Relaxed structures from a DFT study of these cases:
- N on O's site with added H near the interface of amorphous HfO2 on amorphous InGaZn4O7
- N on O's site near the interface of amorphous HfO2 on amorphous InGaZn4O7

They can include metastable forms and reference structures, such as a clean host or a free molecule. Learned potentials proposed many of the starting structures, and made any amorphous part.

A periodic cell (Ga11HHf40In11NO156Zn44, charge +3, net moment 1 μB), relaxed in r2SCAN:
264
Lattice="11 0 0 0 11 0 0 0 26.5684" pbc="T T T"
O 4.379 8.612 0.135
O 10.917 7.139 0.544
O 2.946 6.476 0.649
O 9.722 9.513 0.846
In 1.539 2.484 0.854
O 6.753 8.972 0.924
Zn 0.204 10.766 1.033
Zn 7.328 7.115 1.098
O 6.186 5.54 1.292
Zn 5.903 1.801 1.444
O 1.329 4.447 1.482
Zn 2.864 8.352 1.477
O 5.186 10.985 1.518
O 1.852 9.932 1.603
In 7.986 10.508 1.562
Zn 4.428 5.974 1.948
O 10.906 1.551 1.998
Zn 3.351 0.024 2.168
Zn 10.166 7.935 2.178
O 7.814 1.431 2.275
O 2.668 1.823 2.476
Zn 5.54 9.138 2.542
O 5.425 3.244 2.596
O 8.941 4.09 2.624
Ga 9.334 2.324 2.737
Zn 6.965 4.353 2.664
O 8.434 7.206 2.761
O 4.262 7.758 2.858
Zn 1.492 5.11 3.251
O 3.473 5.364 3.589
O 0.135 6.457 3.627
O 7.097 9.923 3.589
Zn 1.008 1.753 3.715
In 3.764 3.169 3.751
O 10.258 9.115 3.929
O 4.074 10.493 3.986
In 9.104 5.639 4.089
Zn 5.857 0.2 4.407
O 1.741 3.442 4.445
Zn 8.199 8.559 4.382
O 9.953 1.796 4.485
O 7.165 4.793 4.613
Ga 3.672 6.987 4.567
O 2.228 8.279 4.604
Ga 0.431 7.896 4.745
Zn 10.095 10.871 4.734
O 5.072 1.984 5.023
O 1.303 0.226 5.09
Ga 2.788 9.979 5.129
Zn 6.412 3.281 5.425
O 8.328 7.117 5.652
O 5.11 7.303 5.672
O 10.085 4.853 5.842
Zn 1.069 4.552 5.938
Zn 9.577 2.963 6.086
Zn 6.577 6.059 6.066
O 2.421 5.952 6.216
O 8.966 10.352 6.238
O 6.083 10.8 6.428
O 0.133 7.809 6.556
Zn 5.451 8.928 6.649
Ga 1.198 1.243 6.661
Zn 4.717 1.252 6.769
O 7.811 2.313 6.798
O 3.433 9.484 6.82
O 5.415 4.396 6.85
O 0.432 2.865 6.952
Ga 7.735 0.421 7.055
In 9.524 6.433 7.284
Zn 10.292 9.42 7.346
O 2.892 1.091 7.386
Zn 3.734 5.109 7.407
Zn 2.082 7.483 7.432
O 0.226 0.106 7.761
O 7.68 5.421 7.942
O 6.444 8.228 8.259
In 6.656 3.516 8.364
Ga 2.76 10.393 8.393
O 5.246 1.94 8.53
O 3.607 6.708 8.747
O 1.719 8.879 8.739
Zn 0.606 3.76 8.759
O 2.584 4.026 8.801
O 10.725 5.495 8.765
O 9.598 8.221 8.821
O 7.689 0.131 8.933
Zn 3.295 2.258 9.181
Zn 4.63 8.26 9.251
Ga 0.253 0.75 9.496
In 6.647 6.252 9.528
Zn 5.77 0.407 9.585
In 7.868 9.107 9.602
O 4.275 10.145 9.558
O 2.072 0.597 9.795
O 10.689 2.415 9.851
O 5.34 4.676 10.105
In 0.353 8.846 10.235
O 7.493 3.132 10.318
In 3.32 5.357 10.362
Ga 10.18 5.942 10.432
O 10.165 10.571 10.408
Zn 8.191 1.34 10.603
O 5.912 7.769 10.706
O 8.335 6.185 10.886
O 3.898 2.025 11.077
Zn 5.657 2.886 11.271
O 0.244 7.139 11.338
O 6.439 0.758 11.391
In 3.433 10.914 11.499
Zn 8.323 4.289 11.644
O 10.303 4.482 11.623
O 8.097 9.174 11.702
Zn 10.768 2.589 11.781
O 1.631 9.756 11.808
O 2.179 4.461 11.876
O 3.495 6.804 12.067
Zn 9.502 10.471 12.228
Ga 5.05 7.736 12.309
O 9.148 1.442 12.401
Zn 2.633 2.639 12.381
Zn 8.069 7.359 12.533
O 4.737 9.52 12.546
Zn 2.014 8.036 12.593
Zn 6.58 10.313 12.64
O 0.981 1.715 13.02
Zn 0.104 5.494 13.054
O 5.619 3.569 13.247
H 6.625 3.676 13.399
O 8.132 3.953 13.535
Zn 2.774 5.329 13.455
O 6.239 7.039 13.524
O 3.923 0.763 13.55
Zn 1.135 10.721 13.717
O 9.422 6.627 13.762
O 10.223 9.872 13.927
Ga 8.592 2.242 14.025
O 1.302 6.76 13.966
O 2.281 9.226 14.308
O 2.862 3.151 14.352
Zn 10.663 7.972 14.437
O 7.172 9.669 14.368
Zn 5.508 5.326 14.479
Zn 4.096 10.047 14.473
O 10.778 4.128 14.582
N 6.936 1.503 14.838
Hf 4.676 2.199 14.75
Hf 0.987 2.537 15.008
O 3.525 5.823 15.123
Hf 9.116 5.198 15.271
O 9.722 1.604 15.39
O 4.521 8.387 15.425
Hf 8.867 10.302 15.388
O 7.179 5.878 15.519
O 1.269 0.611 15.562
Hf 6.593 7.93 15.565
Hf 2.523 7.688 15.652
O 7.316 0.895 16.015
O 5.093 3.94 15.974
O 8.608 8.327 15.99
O 8.157 3.71 16.226
O 0.571 8.054 16.189
O 4.643 0.993 16.287
O 1.746 3.419 16.727
O 10.095 10.072 16.895
Hf 3.357 4.747 16.957
O 9.642 6.011 17.04
O 5.694 6.793 17.126
O 6.169 9.383 17.091
O 2.76 9.226 17.189
Hf 1.219 10.552 17.283
Hf 8.844 2.192 17.406
Hf 6.618 4.883 17.398
O 3.016 6.657 17.489
Hf 10.115 7.953 17.559
Hf 5.844 0.318 17.685
Hf 4.561 8.283 17.923
O 10.486 1.079 18.243
O 10.159 3.576 18.216
O 2.101 1.002 18.258
O 7.324 3.148 18.432
O 4.794 4.494 18.394
O 7.79 0.594 18.473
Hf 0.955 2.561 18.589
O 7.623 6.002 18.827
O 8.69 8.741 18.845
O 0.312 9.374 18.88
O 4.678 10.158 18.892
O 2.267 4.18 19.132
O 0.106 6.656 19.125
O 5.234 1.709 19.235
Hf 9.452 5.23 19.27
Hf 9.44 10.631 19.496
O 5.465 7.665 19.735
Hf 4.172 3.496 20.063
Hf 7.562 7.792 20.217
Hf 7.17 2.202 20.336
Hf 1.572 5.746 20.311
Hf 4.349 0.198 20.533
O 8.972 1.301 20.616
O 0.591 2.277 20.561
O 8.534 3.855 20.562
O 2.606 7.577 20.598
O 2.392 10.608 20.623
Hf 1.183 9.053 20.662
O 10.806 4.795 20.868
O 8.899 6.575 20.976
O 3.331 1.94 21.075
O 5.85 3.606 21.105
O 10.831 10.56 21.11
O 3.456 5.064 21.248
O 8.344 9.638 21.168
O 6.209 0.601 21.328
Hf 9.908 2.858 21.644
Hf 4.625 7.493 21.623
O 4.635 9.593 21.822
Hf 1.564 1.049 21.865
O 10.945 8.011 22.041
O 6.638 8.124 22.102
O 1.317 5.921 22.405
O 7.774 2.573 22.639
O 5.724 5.993 22.555
Hf 10.032 6.029 22.591
Hf 6.502 10.143 22.689
Hf 9.821 9.894 22.821
O 1.664 3.186 22.94
O 1.634 9.656 22.9
O 10.803 1.276 22.985
Hf 6.503 4.176 22.996
Hf 2.871 4.651 23.194
O 10.213 4.029 23.295
O 3.527 7.33 23.339
O 8.169 5.53 23.466
Hf 1.488 7.693 23.519
O 8.238 10.917 23.529
O 4.587 3.55 23.645
O 2.517 0.947 23.681
O 8.836 8.227 23.686
Hf 7.026 7.173 24.052
O 5.689 0.653 24.167
O 10.884 6.746 24.507
O 6.005 8.956 24.475
Hf 0.42 2.542 24.57
Hf 7.698 1.528 24.663
O 10.77 9.678 24.668
Hf 4.063 1.905 24.854
O 2.378 5.73 24.857
Hf 1.849 10.461 24.896
O 7.153 3.601 24.973
Zn 9.064 4.186 24.998
O 9.476 2.11 25.168
O 5.56 6.12 25.191
O 2.139 8.47 25.286
O 2.349 2.949 25.532
Hf 3.878 7.177 25.465
Hf 9.811 8.141 25.649
O 3.633 0.053 25.779
O 10.903 4.153 25.806
O 8.126 7.091 25.865
O 0.83 0.881 25.992
Hf 5.517 10.189 26.096
O 7.258 0.371 26.277
Zn 5.884 4.418 26.266
O 5.101 2.608 26.386
Hf 1.067 5.651 26.468

A periodic cell (Ga11HHf40In11NO156Zn44, charge +4), relaxed in r2SCAN:
264
Lattice="11 0 0 0 11 0 0 0 26.5684" pbc="T T T"
O 4.419 8.677 0.051
O 3 6.492 0.6
O 10.98 7.174 0.56
In 1.503 2.578 0.878
O 6.779 8.993 0.899
O 9.723 9.524 0.919
Zn 0.11 10.862 1.048
Zn 7.34 7.137 1.111
O 1.921 10.056 1.099
O 6.192 5.574 1.309
Zn 2.886 8.415 1.353
O 5.238 0.021 1.496
Zn 5.904 1.854 1.476
O 1.32 4.536 1.479
In 7.976 10.529 1.606
Zn 4.41 5.966 1.933
Zn 3.36 0.091 2.029
O 10.864 1.602 2.032
Zn 10.153 7.913 2.201
O 7.777 1.458 2.31
O 2.632 1.841 2.471
Zn 5.534 9.168 2.486
O 5.357 3.304 2.592
O 8.898 4.12 2.647
Zn 6.924 4.38 2.692
Ga 9.289 2.358 2.779
O 8.411 7.233 2.79
O 4.221 7.814 2.771
Zn 1.459 5.16 3.265
O 3.441 5.424 3.597
O 0.087 6.475 3.646
O 7.054 9.931 3.592
Zn 0.976 1.784 3.726
In 3.713 3.198 3.764
O 10.257 9.136 3.937
O 3.99 10.519 3.881
In 9.049 5.661 4.115
Zn 5.777 0.197 4.382
O 1.696 3.479 4.436
Zn 8.168 8.592 4.419
O 9.911 1.812 4.513
Ga 3.682 7.082 4.479
O 7.11 4.801 4.638
O 2.199 8.302 4.586
Zn 10.064 10.89 4.726
Ga 0.406 7.903 4.768
O 5.01 1.988 5.019
O 1.264 0.25 5.077
Ga 2.757 10.017 5.091
Zn 6.346 3.287 5.435
O 5.071 7.342 5.639
O 8.261 7.131 5.677
O 10.014 4.855 5.856
Zn 0.992 4.543 5.955
Zn 9.512 2.971 6.105
Zn 6.508 6.07 6.076
O 8.898 10.336 6.193
O 2.309 5.907 6.316
O 6.035 10.807 6.403
O 0.065 7.802 6.564
Ga 1.14 1.25 6.657
Zn 5.396 8.939 6.673
Zn 4.663 1.239 6.765
O 7.753 2.312 6.799
O 3.433 9.582 6.77
O 5.358 4.409 6.868
Ga 7.685 0.417 7.026
O 0.37 2.866 6.967
In 9.458 6.427 7.296
Zn 10.22 9.422 7.311
O 2.832 1.129 7.387
Zn 3.669 5.093 7.444
Zn 1.949 7.384 7.516
O 0.143 0.113 7.74
O 7.624 5.42 7.974
O 6.363 8.216 8.287
In 6.616 3.51 8.362
Ga 2.718 10.387 8.353
O 5.206 1.928 8.535
O 1.67 8.88 8.7
Zn 0.564 3.758 8.768
O 10.684 5.494 8.764
O 3.542 6.691 8.82
O 9.544 8.24 8.807
O 7.655 0.109 8.901
O 2.533 4.011 8.866
Zn 3.245 2.236 9.158
Zn 4.572 8.239 9.317
Zn 5.746 0.369 9.548
Ga 0.195 0.759 9.473
O 4.227 10.139 9.525
In 6.591 6.228 9.571
In 7.805 9.09 9.592
O 2.008 0.574 9.766
O 10.629 2.415 9.864
O 5.295 4.63 10.121
In 0.27 8.867 10.179
O 7.467 3.102 10.322
In 3.287 5.331 10.421
Ga 10.147 5.914 10.438
O 10.104 10.609 10.427
Zn 8.189 1.316 10.583
O 5.855 7.725 10.761
O 8.311 6.157 10.896
O 3.839 1.974 11.069
Zn 5.613 2.809 11.195
O 0.214 7.15 11.278
O 6.441 0.703 11.36
In 3.373 10.889 11.447
O 10.252 4.457 11.646
Zn 8.275 4.268 11.659
O 8.09 9.128 11.688
Zn 10.713 2.554 11.796
O 1.602 9.717 11.759
O 2.1 4.503 11.951
O 3.526 6.72 12.177
Zn 9.443 10.469 12.247
Zn 2.563 2.663 12.303
Ga 5.057 7.685 12.426
Zn 1.97 7.968 12.433
O 4.708 9.501 12.442
O 9.1 1.451 12.466
Zn 8.112 7.321 12.544
Zn 6.567 10.225 12.574
O 0.965 1.692 13.018
Zn 0.164 5.417 13.028
O 5.556 3.434 13.169
H 6.552 3.446 13.277
O 6.337 6.891 13.505
O 3.923 0.76 13.614
O 8.037 3.969 13.576
Zn 2.82 5.336 13.584
Zn 1.042 10.755 13.689
O 9.433 6.578 13.814
O 1.29 6.786 13.822
O 10.169 9.826 13.921
Ga 8.566 2.267 14.086
O 2.85 3.233 14.266
O 2.15 9.284 14.304
O 7.168 9.563 14.322
Zn 4.049 9.992 14.321
Zn 5.93 5.123 14.37
Zn 10.711 7.951 14.366
O 10.712 4.003 14.598
N 6.787 1.514 14.761
Hf 4.587 2.248 14.799
Hf 1.094 2.586 15.011
O 4.503 8.232 14.954
Hf 9.146 5.189 15.323
O 3.106 5.816 15.435
O 6.988 0.536 15.496
O 9.445 1.389 15.492
Hf 2.495 7.76 15.549
Hf 8.873 10.231 15.459
O 1.271 0.679 15.574
Hf 6.48 7.885 15.595
O 7.237 5.896 15.676
O 5.101 4.054 15.877
O 0.573 7.743 16.147
O 8.492 8.325 16.139
O 8.173 3.62 16.225
O 4.625 1.156 16.42
O 10.335 9.903 16.726
O 1.832 3.371 16.75
O 5.871 9.267 17.018
Hf 3.353 4.786 17.138
O 9.68 5.934 17.091
O 5.422 6.703 17.105
O 2.794 9.073 17.153
Hf 1.288 10.55 17.263
Hf 8.916 2.174 17.497
Hf 6.64 4.82 17.458
Hf 10.16 7.918 17.537
Hf 5.765 0.21 17.69
O 7.849 0.393 17.91
O 10.601 0.976 18.15
O 2.956 6.467 18.204
Hf 4.45 8.1 18.182
O 2.213 0.932 18.285
O 10.253 3.527 18.267
O 4.892 4.321 18.417
O 7.382 3.102 18.485
Hf 1.036 2.475 18.602
O 7.643 5.991 18.8
O 8.752 8.749 18.84
O 0.371 9.383 18.865
O 4.686 10.083 18.985
O 0.145 6.707 19.109
O 2.354 4.051 19.151
O 5.334 1.636 19.302
Hf 9.53 5.234 19.256
Hf 9.512 10.583 19.5
O 5.578 7.61 19.809
Hf 4.194 3.442 20.113
Hf 1.765 5.836 20.108
Hf 7.659 7.805 20.245
O 8.985 1.39 20.276
Hf 7.175 2.284 20.457
Hf 4.445 0.169 20.623
O 0.696 2.19 20.563
O 8.612 3.922 20.592
O 2.728 7.698 20.613
Hf 1.212 9.078 20.665
O 2.469 10.592 20.705
O 10.96 4.776 20.771
O 9.016 6.58 20.931
O 5.873 3.697 21.132
O 8.377 9.694 21.139
O 10.846 10.584 21.083
O 3.443 1.893 21.208
O 3.531 5.099 21.191
O 6.32 0.609 21.371
Hf 10.025 2.875 21.566
Hf 4.729 7.533 21.699
O 4.769 9.603 21.897
Hf 1.646 1.005 21.965
O 6.77 8.107 22.119
O 10.97 8.068 22.055
O 1.405 6.011 22.308
Hf 10.184 6.002 22.502
O 7.821 2.602 22.576
O 5.766 6.033 22.634
Hf 6.695 10.132 22.697
O 10.818 1.294 22.947
O 1.739 3.199 22.924
Hf 10.007 9.973 22.933
Hf 6.569 4.234 23.017
O 1.516 9.775 22.966
Hf 2.908 4.695 23.133
O 10.305 4.034 23.208
O 8.284 5.593 23.439
O 3.582 7.432 23.355
O 8.366 0.023 23.497
Hf 1.539 7.752 23.51
O 4.633 3.61 23.643
O 8.872 8.405 23.783
O 2.409 0.995 23.869
Hf 7.147 7.206 24.11
O 5.772 0.69 24.189
O 10.934 6.801 24.472
O 6.12 8.993 24.461
Hf 0.504 2.541 24.557
Hf 7.751 1.565 24.674
O 2.428 5.769 24.79
O 10.807 9.796 24.831
Hf 4.1 1.987 24.879
O 7.226 3.652 24.946
Zn 9.155 4.237 24.935
O 9.54 2.181 25.124
O 5.651 6.172 25.225
Hf 1.899 10.489 25.188
O 2.145 8.451 25.303
Hf 3.947 7.194 25.439
O 2.42 3.018 25.583
O 10.987 4.195 25.742
Hf 9.868 8.185 25.69
O 3.743 0.148 25.812
O 8.213 7.081 25.906
Hf 5.611 10.247 26.049
O 0.814 1.002 26.072
O 7.368 0.388 26.274
Zn 5.962 4.462 26.268
O 5.196 2.654 26.377
Hf 1.123 5.704 26.422

A periodic cell (Ga11HHf40In11NO156Zn44, charge +2), relaxed in r2SCAN:
264
Lattice="11 0 0 0 11 0 0 0 26.5684" pbc="T T T"
O 4.403 8.646 0.11
O 10.967 7.143 0.538
O 2.983 6.481 0.63
In 1.517 2.514 0.863
O 6.782 8.978 0.896
O 9.73 9.508 0.869
Zn 0.179 10.792 1.034
Zn 7.342 7.119 1.094
O 6.195 5.551 1.307
Zn 5.906 1.825 1.444
Zn 2.878 8.374 1.422
O 5.212 0.002 1.496
O 1.332 4.482 1.478
O 1.88 9.97 1.474
In 7.993 10.522 1.563
Zn 4.427 5.973 1.946
O 10.884 1.57 2.014
Zn 3.362 0.056 2.111
Zn 10.172 7.921 2.171
O 7.8 1.446 2.288
O 2.652 1.836 2.48
Zn 5.546 9.159 2.489
O 5.391 3.264 2.597
O 8.917 4.104 2.648
Zn 6.942 4.358 2.682
Ga 9.314 2.34 2.758
O 8.433 7.225 2.766
O 4.264 7.785 2.827
Zn 1.476 5.139 3.25
O 3.458 5.404 3.606
O 0.116 6.474 3.63
O 7.082 9.936 3.574
Zn 0.995 1.772 3.716
In 3.735 3.189 3.761
O 10.264 9.133 3.924
O 4.046 10.51 3.938
In 9.066 5.664 4.1
Zn 5.827 0.199 4.396
O 1.712 3.47 4.439
Zn 8.192 8.594 4.393
O 9.934 1.81 4.502
Ga 3.692 7.051 4.528
O 7.122 4.809 4.629
O 2.223 8.296 4.622
Ga 0.422 7.908 4.749
Zn 10.086 10.885 4.732
O 5.034 1.99 5.024
O 1.285 0.248 5.085
Ga 2.78 10.014 5.111
Zn 6.362 3.296 5.433
O 8.275 7.139 5.653
O 5.081 7.338 5.686
O 10.033 4.872 5.842
Zn 1.019 4.563 5.945
Zn 9.538 2.984 6.093
Zn 6.527 6.073 6.085
O 8.923 10.341 6.202
O 2.349 5.926 6.303
O 6.072 10.82 6.411
O 0.072 7.81 6.545
Ga 1.155 1.272 6.654
Zn 5.425 8.953 6.692
Zn 4.681 1.24 6.769
O 7.777 2.332 6.791
O 3.471 9.607 6.79
O 5.351 4.413 6.859
Ga 7.721 0.435 7.037
O 0.394 2.896 6.956
In 9.462 6.455 7.284
Zn 10.263 9.438 7.333
O 2.845 1.154 7.384
Zn 3.68 5.114 7.492
Zn 1.958 7.4 7.512
O 0.121 0.169 7.726
O 7.612 5.459 7.947
O 6.388 8.255 8.311
In 6.611 3.536 8.355
Ga 2.737 10.412 8.364
O 5.215 1.943 8.531
O 1.633 8.93 8.643
O 10.68 5.516 8.743
Zn 0.567 3.784 8.77
O 3.507 6.725 8.844
O 9.557 8.249 8.807
O 7.675 0.15 8.911
O 2.533 4.051 8.889
Zn 3.241 2.267 9.169
Zn 4.585 8.253 9.328
Ga 0.201 0.779 9.473
O 4.234 10.155 9.536
Zn 5.754 0.384 9.554
In 6.617 6.246 9.587
In 7.835 9.13 9.619
O 2.016 0.59 9.756
O 10.648 2.439 9.855
O 5.282 4.661 10.091
In 0.315 8.881 10.201
O 7.489 3.187 10.294
Ga 10.158 5.96 10.421
O 10.131 10.6 10.403
In 3.284 5.365 10.475
Zn 8.179 1.392 10.578
O 5.834 7.716 10.766
O 8.332 6.221 10.893
O 3.826 2.023 11.056
Zn 5.62 2.826 11.176
O 6.42 0.791 11.347
O 0.294 7.138 11.253
In 3.397 10.926 11.471
O 10.289 4.508 11.616
Zn 8.316 4.319 11.665
O 8.056 9.209 11.697
O 1.625 9.738 11.74
Zn 10.745 2.61 11.795
O 2.134 4.507 12.021
O 3.518 6.745 12.229
Zn 9.414 10.547 12.213
O 9.113 1.526 12.387
Zn 2.65 2.652 12.429
Ga 5.058 7.725 12.437
Zn 2.015 8.023 12.497
O 4.739 9.538 12.458
Zn 8.071 7.416 12.565
Zn 6.527 10.466 12.75
O 0.97 1.723 13.011
Zn 0.224 5.488 13
O 5.633 3.416 13.127
H 6.626 3.434 13.23
O 3.928 0.785 13.542
O 6.306 6.864 13.489
O 8.098 4.011 13.568
Zn 2.825 5.267 13.674
Zn 1.029 10.778 13.674
O 9.413 6.652 13.784
O 1.244 6.897 13.903
O 10.133 9.915 13.898
Ga 8.501 2.242 14.071
Zn 6.01 5.08 14.345
O 2.215 9.338 14.256
O 7.092 9.446 14.317
Zn 4.085 10.045 14.349
O 2.913 3.156 14.356
Zn 10.644 8.034 14.377
O 10.871 4.208 14.563
N 6.943 1.302 14.683
Hf 4.784 2.151 14.779
Hf 1.001 2.564 15.017
O 4.47 8.247 14.991
Hf 9.198 5.213 15.276
O 9.761 1.763 15.385
Hf 8.697 10.252 15.354
O 1.232 0.621 15.544
O 3.033 5.84 15.481
Hf 2.481 7.808 15.527
Hf 6.456 7.865 15.576
O 7.258 5.937 15.657
O 5.124 4.03 15.85
O 7.366 0.805 16.075
O 8.492 8.336 16.068
O 8.172 3.754 16.249
O 0.556 8.226 16.176
O 4.663 1.02 16.36
O 1.776 3.334 16.761
O 10.017 10.115 16.824
O 9.796 6.034 17.002
Hf 3.325 4.726 17.127
O 5.393 6.675 17.093
O 5.941 9.239 17.051
O 2.803 9.044 17.18
Hf 1.167 10.444 17.167
Hf 8.827 2.134 17.342
Hf 6.631 4.815 17.405
Hf 10.05 8.001 17.511
Hf 5.835 0.202 17.698
O 2.037 0.841 18.217
O 10.204 3.542 18.16
O 2.937 6.395 18.238
Hf 4.453 8.083 18.167
O 10.421 1.053 18.258
O 7.336 3.084 18.414
O 4.872 4.288 18.396
O 7.75 0.538 18.539
Hf 0.959 2.449 18.569
O 7.696 5.985 18.74
O 0.271 9.385 18.818
O 8.677 8.752 18.862
O 4.707 10.042 18.971
O 0.145 6.733 19.135
O 2.334 3.986 19.151
Hf 9.553 5.202 19.209
O 5.239 1.61 19.264
Hf 9.434 10.634 19.504
O 5.569 7.552 19.805
Hf 4.205 3.384 20.086
Hf 1.777 5.801 20.071
Hf 7.212 2.16 20.321
Hf 7.64 7.76 20.259
O 8.614 3.824 20.506
Hf 4.404 0.12 20.59
O 0.655 2.175 20.559
O 2.716 7.667 20.606
Hf 1.154 9.005 20.575
O 2.431 10.515 20.626
O 9.002 1.266 20.657
O 10.938 4.759 20.759
O 8.982 6.521 20.936
O 5.902 3.564 21.102
O 10.878 10.538 21.087
O 3.383 1.842 21.157
O 3.544 5.078 21.173
O 8.392 9.614 21.215
O 6.276 0.56 21.348
Hf 9.988 2.836 21.589
Hf 4.692 7.483 21.679
Hf 1.602 0.936 21.879
O 4.718 9.559 21.892
O 10.956 8.054 22.048
O 6.717 8.079 22.125
O 1.396 5.995 22.299
Hf 10.185 5.967 22.48
O 7.832 2.585 22.636
O 5.752 5.979 22.612
Hf 6.629 10.108 22.699
O 1.725 3.24 22.943
O 1.61 9.737 22.949
Hf 9.914 9.947 22.862
O 10.838 1.245 22.978
Hf 6.557 4.165 22.981
Hf 2.92 4.708 23.122
O 10.292 4.016 23.23
O 8.262 5.554 23.426
O 3.562 7.349 23.351
Hf 1.522 7.731 23.49
O 8.309 10.975 23.524
O 4.62 3.565 23.627
O 2.456 1.002 23.759
O 8.829 8.353 23.774
Hf 7.111 7.156 24.088
O 5.733 0.66 24.189
Hf 0.5 2.54 24.537
O 10.927 6.77 24.457
O 6.059 8.95 24.476
Hf 7.746 1.561 24.658
O 10.802 9.72 24.738
O 2.422 5.735 24.821
Hf 4.086 1.944 24.851
Zn 9.127 4.222 24.928
O 7.194 3.636 24.957
Hf 1.87 10.477 24.979
O 9.529 2.154 25.134
O 5.612 6.155 25.23
O 2.161 8.465 25.281
Hf 3.918 7.192 25.455
O 2.393 2.963 25.578
Hf 9.85 8.147 25.646
O 3.678 0.085 25.778
O 10.961 4.169 25.757
O 8.196 7.036 25.89
O 0.835 0.916 26.03
Hf 5.565 10.219 26.053
O 7.311 0.39 26.275
Zn 5.925 4.441 26.257
O 5.147 2.635 26.376
Hf 1.111 5.662 26.431
